Relaxed point defects in Mg5H22As4O26 (P-1)

Each is one defect in a periodic cell, named by the atoms that it adds and removes. Nearby atoms may have rearranged, and its site needn't be the most stable one. Unless it was free, the lattice is the bulk crystal's, which may come from another functional.

One H vacancy (As8H43Mg10O52, charge -1), relaxed in r2SCAN:
113
Lattice="-5.8344 7.7068 -0.0273 -1.6701 -1.3858 -10.2058 -7.4117 -7.6962 -0.0044" pbc="T T T"
Mg -8.274 -1.386 -10.216
Mg -1.676 -1.378 -10.186
H -10.044 -6.398 -10.072
H -9.2 1.317 -10.086
O -13.03 -0.68 -9.714
O -6.368 -0.711 -9.737
O -9.864 -7.257 -9.631
H -6.244 0.248 -9.577
O -8.969 0.465 -9.649
O -7.066 -5.493 -9.45
H -12.913 0.26 -9.463
O -6.318 2.169 -9.465
H -5.76 -1.217 -9.156
H -12.448 -1.202 -9.123
H -5.489 2.395 -8.97
H -6.231 -5.301 -8.948
H -7.779 -5.36 -8.787
H -7.045 2.363 -8.83
H -9.538 -7.076 -8.71
H -8.671 0.663 -8.737
H -10.555 -2.142 -8.305
H -3.911 -2.164 -8.241
O -8.661 -2.004 -8.238
O -7.906 5.67 -8.244
O -11.468 -2.277 -7.965
H -9.981 -4.734 -7.858
H -11.622 -3.262 -7.938
H -5.008 -3.271 -7.886
O -4.841 -2.271 -7.927
O -4.999 -4.836 -7.798
H -8.821 -3.653 -7.801
O -4.249 2.804 -7.834
H -9.234 2.969 -7.819
H -8.04 4.025 -7.789
O -9.025 -4.608 -7.621
O -8.248 3.066 -7.617
O -8.828 -7.246 -7.184
O -11.688 0.384 -7.168
H -6.297 0.446 -7.169
O -7.8 0.408 -7.127
O -5.263 0.406 -7.071
As -8.294 -1.201 -6.791
As -1.712 -1.163 -6.8
As -11.301 1.871 -6.521
As -4.697 1.957 -6.45
Mg -11.697 -1.32 -6.156
Mg -5.044 -1.46 -6.054
O -7.01 -1.982 -6
O -6.247 5.788 -6.027
Mg -8.733 -5.715 -5.828
O -9.66 -1.175 -5.805
O -3.077 -1.207 -5.781
Mg -8.014 2.038 -5.773
O -6.796 -5.132 -5.686
O -6.045 2.62 -5.684
O -3.389 1.709 -5.42
O -9.989 1.751 -5.417
O -11.535 -3.031 -4.835
O -4.917 -3.054 -4.736
O -8.871 -3.988 -4.602
O -8.073 3.738 -4.567
Mg -6.906 -3.457 -4.503
Mg -6.129 4.343 -4.517
O -11.852 -0.219 -4.402
O -5.235 -0.231 -4.398
O -8.689 -7.101 -4.232
Mg -9.871 0.102 -4.191
Mg -3.244 0.059 -4.17
O -7.889 0.605 -4.22
As -10.215 -3.324 -3.834
As -3.588 -3.34 -3.754
As -13.244 -0.168 -3.455
As -6.619 -0.191 -3.429
O -9.658 -1.79 -3.163
H -8.631 -1.836 -3.061
O -7.109 -1.799 -3.096
O -3.038 -1.793 -3.103
O -6.317 5.919 -3.105
H -2.01 -1.831 -3.009
O -5.878 3.266 -2.665
O -6.678 -4.456 -2.619
O -10.674 -4.192 -2.461
H -6.088 2.312 -2.487
H -6.886 -5.412 -2.431
H -5.717 -4.346 -2.38
H -4.909 3.37 -2.444
O -9.867 3.493 -2.41
O -10.085 0.872 -2.286
O -3.462 0.885 -2.298
H -9.907 1.855 -2.288
H -3.285 1.868 -2.322
O -7.046 -7.057 -1.983
O -6.233 0.634 -1.995
H -11.007 0.761 -1.957
H -4.388 0.774 -1.975
H -6.248 -2.06 -1.477
H -5.458 5.677 -1.507
H -7.896 -3.724 -1.417
H -7.084 3.969 -1.44
H -9.449 -3.746 -1.292
H -8.635 3.927 -1.269
H -9.14 -0.186 -1.035
H -2.525 -0.209 -1.035
O -8.626 -3.517 -0.792
O -7.799 4.162 -0.792
O -5.888 -1.843 -0.592
H -8.641 -1.652 -0.647
H -2.029 -1.669 -0.623
O -5.09 5.88 -0.62
O -8.503 -0.692 -0.492
O -1.893 -0.708 -0.482
H -4.9 5.025 -0.166
H -5.674 -2.691 -0.122

One interstitial O atom (As8H44Mg10O53, charge -2), relaxed in r2SCAN:
115
Lattice="-5.8344 7.7068 -0.0273 -1.6701 -1.3858 -10.2058 -7.4117 -7.6962 -0.0044" pbc="T T T"
Mg -8.303 -1.379 -10.216
H -9.297 1.3 -10.159
Mg -7.476 6.279 -10.16
H -9.927 -6.458 -9.91
O -12.972 -0.718 -9.728
O -6.4 -0.733 -9.726
O -9.017 0.476 -9.692
H -12.848 0.243 -9.578
H -6.228 0.229 -9.61
O -6.202 2.052 -9.596
O -9.823 -7.335 -9.483
O -7.086 -5.543 -9.488
H -12.398 -1.196 -9.094
H -5.796 -1.243 -9.144
H -6.26 -5.318 -8.975
H -6.984 2.248 -9.02
H -5.416 2.297 -9.047
H -7.813 -5.378 -8.849
H -8.702 0.711 -8.794
H -9.45 -7.229 -8.561
H -3.93 -2.168 -8.262
H -10.536 -2.14 -8.193
O -8.719 -1.993 -8.219
O -7.857 5.56 -8.236
H -9.203 2.829 -8.091
H -8.05 3.896 -8.078
O -8.212 2.912 -7.999
O -5.052 -4.858 -7.864
H -10.002 -4.77 -7.862
H -11.635 -3.251 -7.899
H -5.016 -3.256 -7.893
O -11.468 -2.267 -7.89
O -4.859 -2.26 -7.945
O -4.249 2.807 -7.857
H -8.827 -3.714 -7.766
O -9.036 -4.673 -7.63
H -7.696 -7.485 -7.262
O -7.863 0.45 -7.165
O -8.664 -7.454 -7.084
O -11.777 0.392 -7.127
H -6.415 0.528 -7.146
O -5.366 0.472 -7.069
As -8.334 -1.151 -6.788
As -1.906 -1.673 -6.564
As -11.325 1.909 -6.541
As -4.723 1.988 -6.457
Mg -5.081 -1.409 -6.061
Mg -11.714 -1.331 -6.054
O -7.043 -1.936 -6.016
O -3.214 -0.759 -5.967
O -8.434 4.527 -5.877
Mg -8.76 -5.751 -5.791
O -9.699 -1.121 -5.798
Mg -8.038 2.326 -5.807
O -6.215 5.786 -5.846
O -6.826 -5.108 -5.716
O -6.048 2.703 -5.706
O -9.989 1.816 -5.475
O -3.414 1.826 -5.407
O -4.946 -3.014 -4.809
O -11.524 -3.001 -4.714
O -8.858 -3.937 -4.636
Mg -6.889 -3.422 -4.5
O -5.243 -0.163 -4.387
O -11.841 -0.141 -4.357
Mg -6.125 4.282 -4.367
O -7.891 0.58 -4.297
Mg -3.259 0.126 -4.181
Mg -9.853 0.18 -4.187
O -8.684 -7.053 -4.145
As -3.486 -3.359 -3.98
O -7.937 3.333 -3.89
As -10.158 -3.295 -3.781
As -13.228 -0.132 -3.391
As -6.636 -0.143 -3.44
O -2.969 -1.765 -3.344
O -7.098 -1.758 -3.088
H -1.986 -1.815 -3.1
O -9.611 -1.747 -3.135
H -8.568 -1.781 -3.049
O -6.265 5.949 -3.027
O -6.652 -4.363 -2.643
H -5.6 -4.189 -2.522
O -4.21 -4.012 -2.513
O -5.703 3.283 -2.533
H -6.819 -5.312 -2.444
O -10.509 -4.205 -2.4
H -9.929 2.07 -2.386
H -5.99 2.349 -2.373
O -3.464 0.882 -2.271
O -10.06 1.064 -2.332
H -3.24 1.856 -2.276
H -4.74 3.35 -2.299
O -6.264 0.663 -1.986
H -4.396 0.795 -1.959
H -10.972 0.928 -1.988
O -7.023 -7.039 -1.913
H -6.209 -2.025 -1.509
H -7.234 3.959 -1.525
H -5.465 5.677 -1.505
H -7.765 -3.74 -1.363
H -8.797 3.963 -1.438
H -9.308 -3.797 -1.226
H -9.154 -0.186 -1.035
H -2.499 -0.227 -1.028
O -7.966 4.137 -0.9
O -8.493 -3.551 -0.72
H -8.634 -1.654 -0.659
O -5.897 -1.827 -0.599
H -2.037 -1.701 -0.645
O -5.083 5.838 -0.609
O -8.527 -0.693 -0.487
O -1.882 -0.745 -0.475
H -5.674 -2.685 -0.165
H -4.84 4.968 -0.219

One interstitial O atom (As8H44Mg10O53, charge -1, atomic moments summing to 0.9 μB), relaxed in r2SCAN:
115
Lattice="-5.8344 7.7068 -0.0273 -1.6701 -1.3858 -10.2058 -7.4117 -7.6962 -0.0044" pbc="T T T"
Mg -8.306 -1.381 -10.218
Mg -7.475 6.288 -10.187
H -9.283 1.303 -10.14
H -9.973 -6.436 -9.992
O -12.987 -0.693 -9.747
O -6.404 -0.719 -9.742
O -9.027 0.47 -9.677
H -6.245 0.243 -9.614
H -12.853 0.268 -9.601
O -6.251 2.089 -9.567
O -9.834 -7.305 -9.548
O -7.075 -5.54 -9.494
H -5.794 -1.227 -9.168
H -12.396 -1.178 -9.134
H -6.247 -5.324 -8.983
H -7.005 2.281 -8.958
H -5.442 2.326 -9.049
H -7.8 -5.367 -8.855
H -8.707 0.699 -8.78
H -9.466 -7.144 -8.653
H -3.939 -2.175 -8.274
H -10.543 -2.142 -8.233
O -8.71 -2.018 -8.229
O -7.831 5.606 -8.232
H -9.202 2.855 -7.966
H -9.995 -4.775 -7.857
H -5.02 -3.269 -7.9
H -11.638 -3.247 -7.928
O -11.469 -2.264 -7.913
O -4.859 -2.275 -7.942
O -4.236 2.805 -7.874
H -8.033 3.904 -7.919
O -5.045 -4.877 -7.842
H -8.812 -3.73 -7.773
O -8.214 2.931 -7.824
O -9.029 -4.685 -7.613
H -7.584 -7.432 -7.197
O -7.853 0.415 -7.158
H -6.371 0.501 -7.19
O -8.591 -7.439 -7.08
O -11.84 0.39 -7.117
O -5.336 0.453 -7.098
As -8.331 -1.189 -6.795
As -1.788 -1.456 -6.647
As -11.338 1.899 -6.524
As -4.711 1.98 -6.482
Mg -11.682 -1.357 -6.068
Mg -5.092 -1.414 -6.08
O -7.044 -1.963 -6.01
O -3.202 -0.729 -6.014
O -6.196 5.765 -5.88
O -9.693 -1.138 -5.802
Mg -8.01 2.055 -5.799
O -8.561 4.763 -5.824
Mg -8.767 -5.691 -5.75
O -6.828 -5.104 -5.691
O -6.049 2.67 -5.726
O -10.004 1.767 -5.469
O -3.408 1.808 -5.424
O -4.982 -3.002 -4.779
O -11.515 -3.015 -4.73
O -8.864 -3.954 -4.58
Mg -6.91 -3.421 -4.48
O -11.849 -0.174 -4.368
O -5.249 -0.175 -4.403
Mg -6.08 4.28 -4.4
O -7.899 0.576 -4.279
O -8.692 -7.081 -4.184
Mg -9.872 0.141 -4.174
Mg -3.272 0.137 -4.168
O -7.951 3.412 -4.19
As -3.528 -3.317 -3.962
As -10.176 -3.298 -3.756
As -6.633 -0.16 -3.438
As -13.238 -0.147 -3.408
O -2.98 -1.755 -3.312
O -7.11 -1.768 -3.088
H -1.981 -1.807 -3.098
O -9.626 -1.749 -3.124
O -6.283 5.934 -3.052
H -8.584 -1.786 -3.039
O -6.639 -4.397 -2.624
O -5.763 3.263 -2.569
H -5.636 -4.252 -2.483
O -4.1 -4.072 -2.517
H -6.825 -5.348 -2.427
O -10.568 -4.19 -2.379
H -9.904 2.01 -2.377
H -6.021 2.319 -2.4
O -3.461 0.888 -2.266
O -10.058 1.013 -2.32
H -3.252 1.864 -2.257
H -4.805 3.353 -2.316
O -6.269 0.658 -1.996
H -10.969 0.892 -1.968
O -7.042 -7.035 -1.94
H -4.381 0.786 -1.93
H -6.221 -2.032 -1.506
H -7.142 3.969 -1.478
H -5.454 5.678 -1.51
H -7.798 -3.735 -1.356
H -8.711 3.959 -1.425
H -9.347 -3.787 -1.224
H -9.154 -0.181 -1.037
H -2.496 -0.235 -1.011
O -7.895 4.149 -0.877
O -8.527 -3.555 -0.718
O -5.89 -1.824 -0.606
H -2.016 -1.705 -0.628
H -8.652 -1.648 -0.643
O -5.069 5.854 -0.621
O -8.529 -0.688 -0.485
O -1.874 -0.746 -0.458
H -5.662 -2.679 -0.167
H -4.849 4.987 -0.208

One interstitial Mg atom (As8H44Mg11O52, charge +2), relaxed in r2SCAN:
115
Lattice="-5.8344 7.7068 -0.0273 -1.6701 -1.3858 -10.2058 -7.4117 -7.6962 -0.0044" pbc="T T T"
H -10.104 -6.389 -10.123
H -9.271 1.228 -10.052
O -6.375 -0.577 -9.858
O -7.035 -5.691 -9.822
O -13.046 -0.792 -9.753
H -12.776 0.147 -9.761
O -9.841 -7.234 -9.682
H -6.247 0.391 -9.695
O -9.066 0.399 -9.551
O -6.182 2.134 -9.467
H -5.679 -1.06 -9.381
H -7.869 -5.765 -9.328
H -6.325 -5.511 -9.159
H -12.523 -1.271 -9.084
H -5.331 2.331 -9.007
H -6.882 2.376 -8.823
H -9.691 -7.034 -8.744
H -10.844 -2.166 -8.72
H -8.589 0.658 -8.736
O -8.304 -2.105 -8.207
H -3.882 -1.994 -8.231
H -9.084 2.927 -8.175
O -7.908 5.731 -8.225
H -11.633 -3.315 -7.963
O -11.484 -2.329 -7.993
H -4.782 -3.234 -7.912
O -4.765 -2.245 -7.862
H -8.041 4.055 -7.883
O -11.496 -4.969 -7.798
O -5.455 -4.747 -7.832
H -9.222 -3.557 -7.793
H -10.009 -4.874 -7.732
O -8.24 3.091 -7.716
O -9.048 -4.506 -7.57
Mg -7.127 -3.654 -7.37
H -7.587 -7.267 -7.203
O -11.951 0.4 -7.164
O -7.726 0.438 -7.156
H -6.186 0.442 -7.214
O -8.625 -7.259 -7.068
O -5.181 0.378 -7.042
As -8.235 -1.133 -6.789
As -1.689 -1.242 -6.731
As -11.41 1.868 -6.525
As -4.66 1.94 -6.412
Mg -11.655 -1.407 -6.143
O -6.991 -2.079 -6.022
Mg -4.998 -1.436 -5.96
O -6.208 5.736 -6.013
O -9.653 -1.128 -5.904
O -3.042 -1.108 -5.756
Mg -8.003 2.08 -5.815
O -6.894 -5.006 -5.736
O -6.031 2.643 -5.747
O -10.031 1.741 -5.576
Mg -8.825 -5.667 -5.537
O -3.388 1.697 -5.34
O -11.511 -3.039 -4.819
O -4.915 -3.048 -4.684
O -8.087 3.751 -4.619
O -8.853 -3.935 -4.491
O -11.855 -0.16 -4.464
Mg -6.106 4.298 -4.459
Mg -6.892 -3.395 -4.254
O -5.248 -0.209 -4.341
O -7.905 0.595 -4.331
O -8.684 -7.109 -4.16
Mg -9.881 0.123 -4.187
Mg -3.258 0.069 -4.044
As -10.231 -3.285 -3.752
As -3.559 -3.342 -3.72
As -13.205 -0.177 -3.436
As -6.665 -0.125 -3.419
O -9.696 -1.72 -3.163
O -2.988 -1.798 -3.089
O -7.153 -1.734 -3.056
O -6.274 5.912 -3.109
H -8.677 -1.761 -3.015
H -1.955 -1.836 -3.009
O -5.901 3.273 -2.628
O -6.623 -4.468 -2.52
O -10.676 -4.144 -2.379
H -6.137 2.326 -2.433
H -4.943 3.371 -2.376
O -9.814 3.48 -2.384
H -6.844 -5.427 -2.347
H -5.659 -4.37 -2.28
O -10.022 0.864 -2.277
H -9.845 1.846 -2.258
O -3.412 0.927 -2.209
H -3.239 1.912 -2.237
O -6.993 -7.069 -1.974
O -6.391 0.71 -1.981
H -10.943 0.738 -1.949
H -4.264 0.82 -1.74
H -6.257 -1.947 -1.552
H -5.471 5.621 -1.506
H -7.887 -3.71 -1.365
H -7.089 3.979 -1.288
H -9.45 -3.705 -1.245
H -8.638 3.907 -1.195
H -2.483 -0.193 -1.05
H -9.119 -0.25 -0.87
O -8.618 -3.5 -0.741
O -5.833 -1.796 -0.673
O -7.83 4.124 -0.66
H -2.049 -1.658 -0.582
O -5.161 5.825 -0.599
H -8.6 -1.713 -0.514
O -1.919 -0.697 -0.429
H -5.583 -2.683 -0.337
O -8.521 -0.754 -0.277
H -4.836 4.994 -0.19
Mg -5.846 7.684 -0.053
Mg -6.586 0.025 -0.039

One interstitial Mg atom (As8H44Mg11O52, charge +1, atomic moments summing to 0.8 μB), relaxed in r2SCAN:
115
Lattice="-5.8344 7.7068 -0.0273 -1.6701 -1.3858 -10.2058 -7.4117 -7.6962 -0.0044" pbc="T T T"
Mg -7.512 6.282 -10.222
H -10.128 -6.431 -10.05
H -9.233 1.24 -10.08
O -7.169 -5.767 -9.877
O -13.04 -0.759 -9.78
O -6.345 -0.613 -9.808
H -12.862 0.211 -9.765
O -9.889 -7.278 -9.61
O -9.039 0.407 -9.579
H -6.249 0.356 -9.649
H -8.006 -5.752 -9.385
O -6.233 2.137 -9.422
H -6.484 -5.379 -9.237
H -5.691 -1.08 -9.249
H -12.541 -1.193 -9.066
H -5.387 2.338 -8.954
H -10.891 -2.157 -8.754
H -6.936 2.384 -8.782
H -9.6 -7.077 -8.695
H -8.61 0.667 -8.738
O -5.743 -4.506 -8.168
O -8.358 -2.051 -8.196
H -3.837 -2.01 -8.245
O -7.863 5.72 -8.206
H -5.002 -3.112 -8.143
H -9.084 3.009 -8.117
O -11.496 -2.295 -7.989
H -9.32 -3.53 -7.886
H -11.687 -3.271 -7.946
O -4.762 -2.152 -7.93
O -4.158 2.76 -7.757
H -8.024 4.115 -7.807
H -10.111 -4.844 -7.734
O -8.24 3.144 -7.651
O -9.138 -4.472 -7.648
Mg -7.282 -3.652 -7.346
H -12.877 0.549 -7.245
H -6.211 0.473 -7.173
O -8.661 -7.215 -7.11
O -11.878 0.461 -7.137
O -7.757 0.479 -7.132
O -5.205 0.401 -7.012
As -8.253 -1.098 -6.771
As -1.659 -1.149 -6.748
As -11.183 2.076 -6.656
As -4.672 1.948 -6.366
Mg -11.656 -1.382 -6.122
O -6.999 -2.045 -6.031
Mg -4.975 -1.445 -6.006
O -6.198 5.784 -6.002
O -9.666 -1.107 -5.882
O -6.814 -4.973 -5.834
O -3.024 -1.138 -5.754
Mg -8.035 2.073 -5.731
O -6.041 2.633 -5.679
Mg -8.751 -5.75 -5.622
O -3.368 1.7 -5.334
O -10.031 1.762 -5.337
O -11.494 -3.061 -4.839
O -4.899 -3.045 -4.705
O -8.829 -3.973 -4.573
O -8.062 3.756 -4.564
Mg -6.105 4.327 -4.464
O -11.843 -0.234 -4.401
O -5.22 -0.232 -4.351
Mg -6.856 -3.459 -4.312
O -7.884 0.548 -4.286
O -8.664 -7.122 -4.16
Mg -3.236 0.047 -4.067
Mg -9.89 0.118 -4.149
As -10.194 -3.33 -3.803
As -3.568 -3.351 -3.715
As -13.206 -0.202 -3.411
As -6.625 -0.177 -3.413
O -9.645 -1.776 -3.19
H -8.625 -1.818 -3.05
O -7.105 -1.793 -3.064
O -3.013 -1.806 -3.066
O -6.295 5.892 -3.075
H -1.985 -1.85 -2.976
O -6.641 -4.507 -2.553
O -5.854 3.246 -2.642
H -6.084 2.297 -2.458
H -6.861 -5.464 -2.36
O -10.628 -4.192 -2.425
H -4.89 3.341 -2.408
O -9.835 3.47 -2.382
H -5.684 -4.399 -2.291
H -3.211 1.871 -2.251
O -10.005 0.831 -2.213
O -3.389 0.888 -2.213
H -9.843 1.815 -2.222
O -6.335 0.656 -1.972
O -7.018 -7.085 -1.947
H -10.917 0.707 -1.866
H -4.249 0.782 -1.758
H -6.269 -1.973 -1.539
H -5.458 5.614 -1.483
H -7.063 3.928 -1.375
H -9.432 -3.727 -1.258
H -7.874 -3.741 -1.347
H -8.616 3.886 -1.217
H -2.477 -0.252 -1.019
H -9.115 -0.25 -0.864
O -8.613 -3.515 -0.738
O -7.781 4.094 -0.723
O -5.867 -1.828 -0.649
H -2.013 -1.719 -0.589
O -5.102 5.824 -0.593
H -8.598 -1.719 -0.516
O -1.885 -0.759 -0.43
H -5.64 -2.723 -0.314
O -8.528 -0.763 -0.265
H -4.851 4.981 -0.158
Mg -6.564 0.012 -0.019

One interstitial H atom (As8H45Mg10O52, charge +1), relaxed in r2SCAN:
115
Lattice="-5.8344 7.7068 -0.0273 -1.6701 -1.3858 -10.2058 -7.4117 -7.6962 -0.0044" pbc="T T T"
Mg -8.327 -1.361 -10.2
H -10.074 -6.44 -10.117
H -9.118 1.342 -10.053
O -13.062 -0.668 -9.751
O -6.452 -0.589 -9.763
O -9.914 -7.295 -9.644
H -12.968 0.295 -9.597
H -6.301 0.378 -9.645
O -7.324 -5.537 -9.458
O -9.147 0.527 -9.488
O -6.298 2.165 -9.481
H -12.424 -1.154 -9.191
H -5.792 -1.069 -9.231
H -6.501 -5.292 -8.998
H -5.45 2.365 -9.006
H -9.566 -7.058 -8.768
H -8.035 -5.31 -8.806
H -6.992 2.381 -8.82
H -8.576 0.663 -8.689
H -10.478 1.782 -8.519
H -10.571 -2.165 -8.325
H -3.897 -2.152 -8.308
O -8.646 -2.028 -8.227
O -7.863 5.65 -8.246
H -5.07 -3.177 -8.12
H -11.65 -3.272 -7.969
O -11.474 -2.291 -7.958
O -10.796 2.525 -7.951
O -4.806 -2.26 -7.938
H -10.051 -4.734 -7.809
H -8.856 -3.678 -7.758
O -4.255 2.789 -7.833
H -9.1 3.024 -7.803
H -7.921 4.043 -7.773
O -9.079 -4.633 -7.579
O -8.155 3.097 -7.558
H -7.537 -7.357 -7.221
H -6.285 0.433 -7.185
O -8.577 -7.339 -7.122
O -11.9 0.293 -7.124
O -7.799 0.409 -7.136
O -5.257 0.385 -7.07
As -1.672 -1.297 -6.758
As -8.281 -1.207 -6.79
As -4.693 1.934 -6.45
As -11.359 1.726 -6.423
Mg -11.641 -1.481 -6.085
O -6.997 -1.981 -5.994
Mg -5.043 -1.456 -6.034
O -6.216 5.681 -5.992
O -6.792 -5.063 -5.804
O -9.66 -1.159 -5.816
O -3.054 -1.139 -5.827
Mg -8.788 -5.628 -5.731
Mg -7.96 2.012 -5.727
O -6.011 2.588 -5.638
O -9.995 1.688 -5.452
O -3.358 1.666 -5.46
O -11.503 -3.069 -4.761
O -4.882 -3.07 -4.748
O -8.065 3.715 -4.552
O -8.839 -3.976 -4.549
Mg -6.884 -3.392 -4.454
O -11.84 -0.194 -4.438
O -5.216 -0.226 -4.375
Mg -6.095 4.269 -4.427
O -8.662 -7.101 -4.256
O -7.885 0.593 -4.229
Mg -9.841 0.043 -4.141
Mg -3.234 0.075 -4.132
As -10.182 -3.337 -3.752
As -3.567 -3.342 -3.731
As -13.226 -0.167 -3.461
As -6.606 -0.168 -3.412
O -9.624 -1.793 -3.123
O -7.09 -1.779 -3.076
O -3.001 -1.786 -3.13
O -6.292 5.921 -3.113
H -8.589 -1.828 -3.018
H -1.972 -1.828 -3.029
O -6.642 -4.454 -2.645
O -5.843 3.254 -2.591
H -6.87 -5.402 -2.448
H -5.689 -4.347 -2.377
O -10.624 -4.214 -2.387
H -6.063 2.296 -2.42
H -4.876 3.352 -2.362
O -9.839 3.506 -2.379
O -10.078 0.878 -2.284
O -3.425 0.864 -2.251
H -9.888 1.858 -2.283
H -3.237 1.845 -2.248
O -7.039 -7.052 -1.996
O -6.264 0.665 -1.976
H -11.003 0.774 -1.957
H -4.337 0.757 -1.898
H -6.253 -1.975 -1.503
H -5.416 5.666 -1.527
H -7.855 -3.725 -1.378
H -7.02 3.961 -1.404
H -8.578 3.904 -1.265
H -9.406 -3.76 -1.233
H -9.164 -0.18 -1.037
H -2.501 -0.238 -1.025
O -7.751 4.142 -0.767
O -8.576 -3.547 -0.735
O -5.893 -1.791 -0.606
H -1.994 -1.702 -0.637
H -8.66 -1.63 -0.602
O -5.057 5.877 -0.639
O -8.544 -0.667 -0.454
O -1.893 -0.744 -0.446
H -5.808 -2.658 -0.153
H -4.85 5.027 -0.188
Mg -5.836 7.689 -0.059

One interstitial H atom (As8H45Mg10O52, charge -1), relaxed in r2SCAN:
115
Lattice="-5.8344 7.7068 -0.0273 -1.6701 -1.3858 -10.2058 -7.4117 -7.6962 -0.0044" pbc="T T T"
Mg -14.893 -1.358 -10.19
Mg -8.266 -1.421 -10.184
H -9.116 1.247 -10.17
H -10.052 -6.392 -9.997
H -10.169 3.401 -9.906
O -6.378 -0.775 -9.7
O -12.999 -0.666 -9.723
O -9.823 -7.247 -9.566
H -12.867 0.298 -9.571
O -9 0.423 -9.642
H -6.255 0.178 -9.537
O -7.097 -5.581 -9.446
O -6.315 2.197 -9.414
H -6.199 -5.206 -9.205
H -12.395 -1.165 -9.137
O -4.762 -4.411 -9.015
H -5.794 -1.292 -9.044
H -5.471 2.407 -8.943
H -8.662 0.654 -8.752
H -7.021 2.386 -8.757
H -9.469 -7.053 -8.666
H -7.715 -5.363 -8.717
H -4.923 -3.454 -8.603
H -4.051 -1.899 -8.33
H -10.524 -2.133 -8.227
O -8.694 -2.025 -8.198
O -7.811 5.671 -8.236
H -9.206 3.037 -8.086
O -4.94 -2.146 -8.02
H -11.615 -3.237 -7.9
O -11.454 -2.252 -7.918
O -11.614 -4.876 -7.794
H -9.926 -4.756 -7.767
H -8.061 4.036 -7.757
H -8.78 -3.676 -7.708
O -8.325 3.085 -7.612
O -8.969 -4.632 -7.518
H -12.788 0.52 -7.217
H -6.292 0.454 -7.156
O -8.685 -7.27 -7.101
O -7.82 0.395 -7.11
O -5.266 0.427 -7.063
O -11.823 0.447 -7.009
As -8.309 -1.21 -6.758
As -1.685 -1.195 -6.771
As -4.706 1.962 -6.43
As -11.3 2.167 -6.425
Mg -5.066 -1.534 -6.139
Mg -11.683 -1.376 -6.064
O -7.053 -2.015 -5.954
O -6.24 5.757 -5.969
O -9.688 -1.17 -5.784
O -3.083 -1.206 -5.811
Mg -8.075 2.012 -5.759
Mg -8.754 -5.718 -5.677
O -6.079 2.622 -5.706
O -6.839 -5.241 -5.363
O -3.409 1.684 -5.387
O -10.022 1.696 -5.324
O -11.551 -3.069 -4.781
O -4.947 -3.083 -4.741
O -8.094 3.722 -4.56
O -8.908 -3.995 -4.497
Mg -6.144 4.304 -4.501
Mg -6.947 -3.466 -4.4
O -5.254 -0.286 -4.413
O -11.863 -0.315 -4.324
O -8.729 -7.167 -4.162
Mg -3.286 0.017 -4.164
Mg -9.898 0.093 -4.151
O -7.898 0.577 -4.198
As -3.619 -3.37 -3.758
As -10.246 -3.319 -3.75
As -13.26 -0.21 -3.403
As -6.623 -0.226 -3.428
O -9.679 -1.784 -3.101
O -7.133 -1.821 -3.059
O -3.06 -1.823 -3.113
H -2.026 -1.864 -3.03
H -8.649 -1.836 -3.01
O -6.355 5.876 -3.047
O -5.829 3.162 -2.734
O -6.713 -4.433 -2.478
H -6.036 2.21 -2.533
H -4.868 3.304 -2.469
H -6.902 -5.402 -2.36
O -9.886 3.464 -2.41
O -3.298 3.506 -2.374
H -5.745 -4.334 -2.275
O -3.498 0.866 -2.284
H -9.94 1.836 -2.28
H -3.322 1.847 -2.291
O -10.1 0.852 -2.245
O -7.042 -7.074 -1.951
O -6.223 0.595 -1.992
H -4.423 0.744 -1.953
H -11.032 0.736 -1.941
H -6.946 3.79 -1.668
H -6.334 -2.073 -1.475
H -8.525 3.717 -1.488
H -5.494 5.643 -1.466
H -7.937 -3.743 -1.319
H -9.494 -3.756 -1.198
H -9.147 -0.175 -1.016
H -2.518 -0.06 -1.035
O -7.679 3.972 -1.03
H -1.932 -1.51 -0.925
O -8.671 -3.53 -0.697
O -5.948 -1.89 -0.59
H -8.677 -1.643 -0.597
O -5.144 5.863 -0.576
O -8.516 -0.685 -0.467
O -1.877 -0.619 -0.544
H -5.774 -2.753 -0.145
H -4.928 5.018 -0.112
